Relaxed surfaces of Fe4GaZn (C2/m)

Miller indices refer to the conventional cell with roughly a = 8.8 Å, b = 4.1 Å, c = 5.1 Å, beta = 125.7°. A slab's termination, or an adsorbate's site, needn't be the most stable one. Unless it was free, the lattice is the bulk crystal's, which may come from another functional.

A (001) slab (12 Fe, 3 Ga and 3 Zn atoms, net moment 28.1 μB), relaxed in RPBE with the first 9 atoms held:
18
Lattice="4.1425 0 0 2.0713 4.4017 0 0 0 24.7272" pbc="T T F"
Zn 2.071 2.893 5.646
Fe 4.143 4.347 5.95
Fe 4.143 1.366 6.057
Fe 4.143 2.923 7.936
Ga 2.071 1.471 7.967
Fe 2.071 4.304 8.015
Fe 4.143 1.443 9.999
Fe 2.071 2.805 10.134
Zn 4.143 4.325 10.066
Fe 2.071 4.354 12.088
Fe 2.071 1.337 12.206
Ga 4.143 2.83 12.155
Fe 2.071 2.862 14.19
Zn 4.143 1.302 14.261
Fe 4.143 4.244 14.272
Fe 2.071 1.41 16.175
Fe 4.143 2.832 16.273
Ga 2.071 4.284 16.539

A (001) slab with H added as an adsorbate (36 Fe, 9 Ga, 1 H and 9 Zn atoms, net moment 83.8 μB), relaxed in RPBE with the first 27 atoms held:
55
Lattice="6.2138 4.4017 0 -6.2138 4.4017 0 0 0 24.7272" pbc="T T F"
Ga -2.071 4.276 5.68
Ga 2.071 4.276 5.68
Ga 0 8.677 5.68
Fe 0 2.819 5.943
Fe -2.071 7.221 5.943
Fe 2.071 7.221 5.943
Fe -4.143 5.803 6.044
Fe 0 5.803 6.044
Fe 4.143 5.803 6.044
Fe -4.143 4.231 7.942
Fe 0 4.231 7.942
Fe 4.143 4.231 7.942
Zn 0 1.293 7.965
Fe -2.071 2.853 8.029
Fe 2.071 2.853 8.029
Zn -2.071 5.694 7.965
Zn 2.071 5.694 7.965
Fe 0 7.255 8.029
Fe -4.143 5.72 9.999
Fe 0 5.72 9.999
Fe 4.143 5.72 9.999
Ga 0 2.832 10.071
Fe -2.071 4.345 10.144
Fe 2.071 4.345 10.144
Ga -2.071 7.233 10.071
Ga 2.071 7.233 10.071
Fe 0 8.747 10.144
Fe -2.079 2.786 12.092
Fe 2.066 2.798 12.094
Fe 0.001 7.201 12.086
Fe -0.002 1.426 12.212
Zn -4.141 4.333 12.161
Zn -0.01 4.317 12.167
Zn 4.141 4.329 12.164
Fe -2.073 5.832 12.215
Fe 2.064 5.817 12.197
Fe -2.073 4.286 14.196
Fe 2.066 4.299 14.207
Ga -0.014 5.873 14.24
Fe 0.006 8.692 14.205
Ga 2.065 1.47 14.259
Fe -0.008 2.912 14.306
Ga 4.147 5.85 14.275
Fe -2.081 7.327 14.291
Fe 2.074 7.3 14.264
Fe -0.023 1.313 16.207
Fe -4.14 4.32 16.241
Fe -2.093 5.756 16.156
Fe 2.065 5.777 16.159
Fe 4.138 4.332 16.338
Fe 0.006 4.39 16.266
Zn 2.045 2.884 16.548
Zn -2.057 2.933 16.577
Zn -0.01 7.27 16.568
H -1.229 0.971 17.396

A (001) slab with H added as an adsorbate (36 Fe, 9 Ga, 1 H and 9 Zn atoms, net moment 83.7 μB), relaxed in RPBE with the first 27 atoms held:
55
Lattice="6.2138 4.4017 0 -6.2138 4.4017 0 0 0 24.7272" pbc="T T F"
Zn -2.071 2.893 5.646
Zn 2.071 2.893 5.646
Zn 0 7.295 5.646
Fe -4.143 4.347 5.95
Fe 0 4.347 5.95
Fe 4.143 4.347 5.95
Fe 0 1.366 6.057
Fe -2.071 5.767 6.057
Fe 2.071 5.767 6.057
Fe 0 2.923 7.936
Fe -2.071 7.325 7.936
Fe 2.071 7.325 7.936
Ga -2.071 1.471 7.967
Ga 2.071 1.471 7.967
Fe -2.071 4.304 8.015
Fe 2.071 4.304 8.015
Ga 0 5.872 7.967
Fe 0 8.706 8.015
Fe 0 1.443 9.999
Fe -2.071 5.844 9.999
Fe 2.071 5.844 9.999
Fe -2.071 2.805 10.134
Fe 2.071 2.805 10.134
Zn -4.143 4.325 10.066
Zn 0 4.325 10.066
Zn 4.143 4.325 10.066
Fe 0 7.206 10.134
Fe 2.068 4.347 12.084
Fe -2.067 4.366 12.086
Fe 0.003 8.756 12.083
Ga -0.006 2.827 12.153
Fe -4.143 5.739 12.214
Fe 0.005 5.743 12.202
Fe 4.139 5.729 12.205
Ga -2.07 7.229 12.159
Ga 2.077 7.243 12.156
Fe -2.076 2.862 14.167
Fe 2.062 2.866 14.209
Zn 2.069 5.703 14.237
Fe -0.004 7.267 14.188
Zn 0.001 1.295 14.255
Fe -4.137 4.241 14.294
Fe -0.01 4.246 14.265
Fe 4.141 4.238 14.276
Zn -2.078 5.72 14.283
Fe -4.112 5.806 16.227
Fe -0.03 5.808 16.168
Fe 4.151 5.816 16.156
Fe 0.021 2.83 16.258
Fe 2.05 7.194 16.271
Fe -2.108 7.264 16.341
Ga -2.074 4.196 16.511
Ga 2.057 4.354 16.543
Ga 0.007 8.685 16.521
H -3.081 6.42 17.445

A (001) slab with H added as an adsorbate (36 Fe, 9 Ga, 1 H and 9 Zn atoms, net moment 83.9 μB), relaxed in RPBE with the first 27 atoms held:
55
Lattice="6.2138 4.4017 0 -6.2138 4.4017 0 0 0 24.7272" pbc="T T F"
Ga -2.071 4.276 5.68
Ga 2.071 4.276 5.68
Ga 0 8.677 5.68
Fe 0 2.819 5.943
Fe -2.071 7.221 5.943
Fe 2.071 7.221 5.943
Fe -4.143 5.803 6.044
Fe 0 5.803 6.044
Fe 4.143 5.803 6.044
Fe -4.143 4.231 7.942
Fe 0 4.231 7.942
Fe 4.143 4.231 7.942
Zn 0 1.293 7.965
Fe -2.071 2.853 8.029
Fe 2.071 2.853 8.029
Zn -2.071 5.694 7.965
Zn 2.071 5.694 7.965
Fe 0 7.255 8.029
Fe -4.143 5.72 9.999
Fe 0 5.72 9.999
Fe 4.143 5.72 9.999
Ga 0 2.832 10.071
Fe -2.071 4.345 10.144
Fe 2.071 4.345 10.144
Ga -2.071 7.233 10.071
Ga 2.071 7.233 10.071
Fe 0 8.747 10.144
Fe -2.078 2.8 12.095
Fe 2.071 2.791 12.091
Zn -4.143 4.35 12.145
Fe 0.006 7.202 12.095
Fe -0.006 1.431 12.225
Zn -0.004 4.31 12.175
Zn 4.147 4.31 12.175
Fe -2.065 5.832 12.225
Fe 2.071 5.805 12.176
Ga -2.054 1.469 14.238
Fe -2.08 4.289 14.229
Fe 2.071 4.305 14.18
Ga -0.018 5.871 14.238
Fe 2.071 7.276 14.192
Fe 0.009 8.691 14.229
Fe 0.016 2.918 14.344
Ga -4.143 5.855 14.271
Fe -2.087 7.32 14.344
Fe 2.071 5.819 16.126
Fe -4.143 4.144 16.209
Fe 0.153 1.317 16.257
Fe -0.057 4.446 16.282
Fe 4.199 4.446 16.282
Fe -2.224 5.719 16.257
Zn -1.988 2.822 16.588
Zn 2.071 3.137 16.557
Zn -0.083 7.223 16.588
H -4.143 5.612 17.13

A (001) slab with N added as an adsorbate (36 Fe, 9 Ga, 1 N and 9 Zn atoms, net moment 83.1 μB), relaxed in RPBE with the first 27 atoms held:
55
Lattice="6.2138 4.4017 0 -6.2138 4.4017 0 0 0 24.7272" pbc="T T F"
Ga -2.071 4.276 5.68
Ga 2.071 4.276 5.68
Ga 0 8.677 5.68
Fe 0 2.819 5.943
Fe -2.071 7.221 5.943
Fe 2.071 7.221 5.943
Fe -4.143 5.803 6.044
Fe 0 5.803 6.044
Fe 4.143 5.803 6.044
Fe -4.143 4.231 7.942
Fe 0 4.231 7.942
Fe 4.143 4.231 7.942
Zn 0 1.293 7.965
Fe -2.071 2.853 8.029
Fe 2.071 2.853 8.029
Zn -2.071 5.694 7.965
Zn 2.071 5.694 7.965
Fe 0 7.255 8.029
Fe -4.143 5.72 9.999
Fe 0 5.72 9.999
Fe 4.143 5.72 9.999
Ga 0 2.832 10.071
Fe -2.071 4.345 10.144
Fe 2.071 4.345 10.144
Ga -2.071 7.233 10.071
Ga 2.071 7.233 10.071
Fe 0 8.747 10.144
Fe -2.065 2.795 12.105
Fe 2.071 2.799 12.089
Zn -4.143 4.327 12.135
Fe -0.007 7.197 12.105
Fe 0.001 1.415 12.206
Zn 0.003 4.342 12.175
Zn 4.139 4.342 12.175
Fe -2.072 5.817 12.206
Fe 2.071 5.834 12.206
Fe -2.049 4.288 14.219
Fe 2.071 4.279 14.178
Ga -4.143 5.836 14.233
Fe 2.071 7.328 14.233
Fe -0.023 8.69 14.219
Ga -2.084 1.493 14.316
Fe 0.017 2.894 14.264
Ga 0.013 5.895 14.316
Fe -2.088 7.295 14.264
Fe -0.025 1.366 16.178
Fe 2.071 5.744 16.202
Fe -2.046 5.767 16.178
Fe -0.014 4.305 16.252
Fe 4.157 4.305 16.252
Fe -4.143 4.364 16.273
Zn 2.071 2.871 16.514
Zn -2.038 2.895 16.811
Zn -0.033 7.297 16.811
N 2.071 7.259 17.228

A (001) slab with N added as an adsorbate (36 Fe, 9 Ga, 1 N and 9 Zn atoms, net moment 82.6 μB), relaxed in RPBE with the first 27 atoms held:
55
Lattice="6.2138 4.4017 0 -6.2138 4.4017 0 0 0 24.7272" pbc="T T F"
Ga -2.071 4.276 5.68
Ga 2.071 4.276 5.68
Ga 0 8.677 5.68
Fe 0 2.819 5.943
Fe -2.071 7.221 5.943
Fe 2.071 7.221 5.943
Fe -4.143 5.803 6.044
Fe 0 5.803 6.044
Fe 4.143 5.803 6.044
Fe -4.143 4.231 7.942
Fe 0 4.231 7.942
Fe 4.143 4.231 7.942
Zn 0 1.293 7.965
Fe -2.071 2.853 8.029
Fe 2.071 2.853 8.029
Zn -2.071 5.694 7.965
Zn 2.071 5.694 7.965
Fe 0 7.255 8.029
Fe -4.143 5.72 9.999
Fe 0 5.72 9.999
Fe 4.143 5.72 9.999
Ga 0 2.832 10.071
Fe -2.071 4.345 10.144
Fe 2.071 4.345 10.144
Ga -2.071 7.233 10.071
Ga 2.071 7.233 10.071
Fe 0 8.747 10.144
Fe -2.062 2.79 12.083
Fe 2.059 2.79 12.087
Zn -0.003 4.359 12.146
Fe 0.003 7.224 12.13
Fe -0.001 1.399 12.228
Zn -4.129 4.339 12.166
Zn 4.13 4.328 12.165
Fe -2.072 5.836 12.203
Fe 2.073 5.827 12.191
Fe 0.001 2.936 14.21
Fe -2.082 4.295 14.174
Fe 2.077 4.3 14.172
Fe 2.089 7.269 14.237
Ga -2.059 1.473 14.277
Ga 2.069 1.48 14.299
Ga -0.005 5.885 14.305
Fe -2.086 7.287 14.265
Fe 0.008 8.688 14.325
Fe 0.036 1.755 16.238
Fe -4.332 4.232 16.208
Fe 0.006 4.312 16.247
Fe 4.364 4.303 16.221
Fe -2.154 5.675 16.169
Fe 2.145 5.7 16.16
N 0.021 8.762 16.494
Zn -2.149 2.984 16.581
Zn 2.196 3.036 16.589
Zn -0.013 6.773 17.038

A (001) slab (36 Fe, 9 Ga and 9 Zn atoms, net moment 83.8 μB), relaxed in RPBE with the first 27 atoms held:
54
Lattice="6.2138 4.4017 0 -6.2138 4.4017 0 0 0 24.7272" pbc="T T F"
Ga -2.071 4.276 5.68
Ga 2.071 4.276 5.68
Ga 0 8.677 5.68
Fe 0 2.819 5.943
Fe -2.071 7.221 5.943
Fe 2.071 7.221 5.943
Fe -4.143 5.803 6.044
Fe 0 5.803 6.044
Fe 4.143 5.803 6.044
Fe -4.143 4.231 7.942
Fe 0 4.231 7.942
Fe 4.143 4.231 7.942
Zn 0 1.293 7.965
Fe -2.071 2.853 8.029
Fe 2.071 2.853 8.029
Zn -2.071 5.694 7.965
Zn 2.071 5.694 7.965
Fe 0 7.255 8.029
Fe -4.143 5.72 9.999
Fe 0 5.72 9.999
Fe 4.143 5.72 9.999
Ga 0 2.832 10.071
Fe -2.071 4.345 10.144
Fe 2.071 4.345 10.144
Ga -2.071 7.233 10.071
Ga 2.071 7.233 10.071
Fe 0 8.747 10.144
Fe -2.072 2.797 12.094
Fe 2.071 2.797 12.094
Fe -0.001 7.198 12.094
Fe -0.001 1.425 12.207
Zn -4.144 4.331 12.164
Zn -0.001 4.329 12.165
Zn 4.142 4.331 12.164
Fe -2.072 5.826 12.206
Fe 2.07 5.826 12.206
Fe -2.072 4.297 14.206
Fe 2.07 4.298 14.206
Fe -0.001 8.697 14.204
Ga -2.071 1.47 14.262
Ga 2.069 1.469 14.262
Fe -0.001 2.916 14.285
Ga -0.002 5.873 14.263
Fe -2.072 7.318 14.28
Fe 2.07 7.318 14.279
Fe -0.002 1.35 16.169
Fe -2.073 5.763 16.163
Fe 2.069 5.765 16.162
Fe -4.142 4.343 16.267
Fe -0.002 4.345 16.27
Fe 4.137 4.344 16.267
Zn -2.071 2.891 16.583
Zn 2.067 2.891 16.582
Zn -0.003 7.295 16.591
